Relaxed crystal structures

BaRhGe3 (I4mm), relaxed in r2SCAN:
{"group": "I4mm", "cell": {"a": 4.54, "c": 10.291}, "sites": [["Ba", "2a", 0, 0, 0], ["Rh", "2a", 0, 0, 0.3497], ["Ge", "2a", 0, 0, 0.5938], ["Ge", "4b", 0, 0.5, 0.2481]]}

BaAl2Ge2 (Pnma), relaxed in r2SCAN:
{"group": "Pnma", "cell": {"a": 10.27, "b": 4.273, "c": 10.99}, "sites": [["Ba", "4c", 0.2484, 0.25, 0.3247], ["Al", "4c", 0.0411, 0.25, 0.6167], ["Al", "4c", 0.1003, 0.25, 0.0472], ["Ge", "4c", 0.4769, 0.25, 0.657], ["Ge", "4c", 0.3527, 0.25, 0.0405]]}

BaZnGe (Pnma), relaxed in r2SCAN:
{"group": "Pnma", "cell": {"a": 8.108, "b": 4.813, "c": 7.72}, "sites": [["Ba", "4c", -0.0007, 0.25, 0.6931], ["Zn", "4c", 0.1666, 0.25, 0.0865], ["Ge", "4c", 0.3175, 0.25, 0.403]]}

BaIn2Ge2 (Pnma), relaxed in r2SCAN:
{"group": "Pnma", "cell": {"a": 10.838, "b": 4.542, "c": 11.554}, "sites": [["Ba", "4c", 0.2523, 0.25, 0.3292], ["In", "4c", 0.0461, 0.25, 0.6242], ["In", "4c", 0.1084, 0.25, 0.0522], ["Ge", "4c", 0.4777, 0.25, 0.6539], ["Ge", "4c", 0.3567, 0.25, 0.0376]]}

BaZn4Ge4 (I4/m), relaxed in r2SCAN:
{"group": "I4/m", "cell": {"a": 9.788, "c": 3.989}, "sites": [["Ba", "2b", 0, 0, 0.5], ["Zn", "8h", 0.3712, 0.0347, 0], ["Ge", "8h", 0.1774, 0.2225, 0]]}

BaIn2Ge6 (P2/m), relaxed in r2SCAN:
{"group": "P2/m", "cell": {"a": 7.163, "b": 4.362, "c": 7.906, "beta": 106.49}, "sites": [["Ba", "1b", 0, 0.5, 0], ["In", "2m", 0.1895, 0, 0.4066], ["Ge", "2m", 0.2112, 0, 0.7561], ["Ge", "2n", 0.4102, 0.5, 0.8399], ["Ge", "2n", 0.3775, 0.5, 0.3574]]}

BaMn2Ge2 (I4/mmm), relaxed in r2SCAN:
{"group": "I4/mmm", "cell": {"a": 4.472, "c": 10.972}, "sites": [["Ba", "2a", 0, 0, 0], ["Mn", "4d", 0, 0.5, 0.25], ["Ge", "4e", 0, 0, 0.3727]]}
